Relaxed structures from a DFT study of gaseous Hf(OMe)3(SMe); name: (methanethiolato)trimethoxohafnium

They can include metastable forms and fragments. An ion may have rearranged or come apart. Learned potentials proposed many of the starting structures.

The neutral form of Hf(OMe)3(SMe) (4 C, 12 H, 1 Hf, 3 O and 1 S atoms, singlet), relaxed in ωB97X-D3(BJ):
21
pbc="F F F"
Hf -0.314 -0.255 0.165
C 2.885 -1.136 0.168
O 1.55 -0.734 0.169
H 2.98 -2.18 -0.181
H 3.31 -1.074 1.185
H 3.487 -0.494 -0.498
C -0.828 2.396 -1.763
O -0.577 1.293 -0.947
H 0.107 2.763 -2.222
H -1.272 3.22 -1.176
H -1.53 2.134 -2.573
C -2.149 -2.764 -0.963
O -1.41 -1.717 -0.409
H -1.487 -3.597 -1.258
H -2.881 -3.146 -0.231
H -2.7 -2.423 -1.857
C 0.254 1.636 2.477
S -0.989 0.299 2.448
H -0.246 2.606 2.604
H 0.858 1.699 1.554
H 0.952 1.474 3.309

The cation of Hf(OMe)3(SMe) (4 C, 12 H, 1 Hf, 3 O and 1 S atoms, charge +1, doublet), relaxed in ωB97X-D3(BJ):
21
pbc="F F F"
Hf -0.259 -0.316 -0.07
C 2.958 -1.06 -0.024
O 1.596 -0.692 0.082
H 3.043 -2.08 -0.43
H 3.425 -1.033 0.973
H 3.486 -0.358 -0.687
C -0.983 2.502 -1.633
O -0.667 1.368 -0.847
H -1.766 2.249 -2.364
H -0.085 2.851 -2.166
H -1.349 3.31 -0.981
C -2.147 -2.832 -1.074
O -1.377 -1.761 -0.559
H -2.783 -2.474 -1.897
H -1.481 -3.626 -1.445
H -2.784 -3.24 -0.276
C 0.318 1.549 2.71
S -0.822 0.201 2.456
H 0.193 1.96 3.719
H 0.144 2.321 1.942
H 1.342 1.162 2.573

The anion of Hf(OMe)3(SMe) (4 C, 12 H, 1 Hf, 3 O and 1 S atoms, charge -1, doublet), relaxed in ωB97X-D3(BJ):
21
pbc="F F F"
Hf 0.122 -0.066 -0.529
C 2.897 -1.406 -1.053
O 2.062 -0.299 -0.942
H 2.325 -2.35 -1.154
H 3.555 -1.507 -0.164
H 3.559 -1.316 -1.939
C -0.302 3.233 -0.398
O 0.092 1.915 -0.381
H -0.083 3.739 0.566
H -1.392 3.342 -0.582
H 0.221 3.806 -1.193
C -1.192 -3.058 -0.695
O -0.308 -1.998 -0.774
H -0.655 -4.021 -0.563
H -1.891 -2.947 0.158
H -1.805 -3.147 -1.617
C -1.446 1.336 2.303
S -1.345 -0.313 1.552
H -0.447 1.779 2.427
H -1.919 1.259 3.295
H -2.047 2.02 1.686

The neutral form of Hf(OMe)2(SMe) (3 C, 9 H, 1 Hf, 2 O and 1 S atoms, doublet), relaxed in ωB97X-D3(BJ):
16
pbc="F F F"
Hf 0.221 0.429 0.276
C -1 2.046 2.891
O -0.407 1.419 1.79
H -0.569 1.66 3.831
H -0.829 3.135 2.851
H -2.089 1.864 2.907
C -1.563 -2.025 -1.066
O -0.765 -1 -0.55
H -1.083 -2.483 -1.949
H -2.549 -1.635 -1.372
H -1.721 -2.814 -0.311
C 2.467 -0.211 -1.958
S 2.423 1.01 -0.601
H 2.578 0.316 -2.915
H 1.558 -0.83 -2.009
H 3.328 -0.878 -1.815

The cation of Hf(OMe)2(SMe) (3 C, 9 H, 1 Hf, 2 O and 1 S atoms, charge +1, singlet), relaxed in ωB97X-D3(BJ):
16
pbc="F F F"
Hf -0.015 -0.955 -0.454
C -2.251 1.372 0.117
O -1.335 0.357 -0.281
H -2.448 1.291 1.196
H -3.189 1.246 -0.442
H -1.817 2.357 -0.108
C 0.799 -2.384 2.378
O 0.453 -1.888 1.088
H 0.071 -2.022 3.118
H 1.807 -2.031 2.638
H 0.787 -3.483 2.35
C 1.368 1.335 -2.399
S 1.965 -0.054 -1.374
H 1.712 1.167 -3.427
H 1.818 2.257 -2.01
H 0.274 1.436 -2.391

The anion of Hf(OMe)2(SMe) (3 C, 9 H, 1 Hf, 2 O and 1 S atoms, charge -1, singlet), relaxed in ωB97X-D3(BJ):
16
pbc="F F F"
Hf 0.079 0.349 0.35
C -0.95 2.123 2.938
O -0.361 1.492 1.859
H -0.982 1.459 3.825
H -0.385 3.033 3.223
H -1.989 2.433 2.71
C -1.489 -2.188 -1.082
O -0.702 -1.156 -0.609
H -1.039 -2.652 -1.984
H -2.501 -1.832 -1.361
H -1.61 -2.986 -0.323
C 2.388 -0.1 -2.012
S 2.303 1.032 -0.585
H 2.608 0.472 -2.926
H 1.442 -0.639 -2.165
H 3.187 -0.841 -1.859
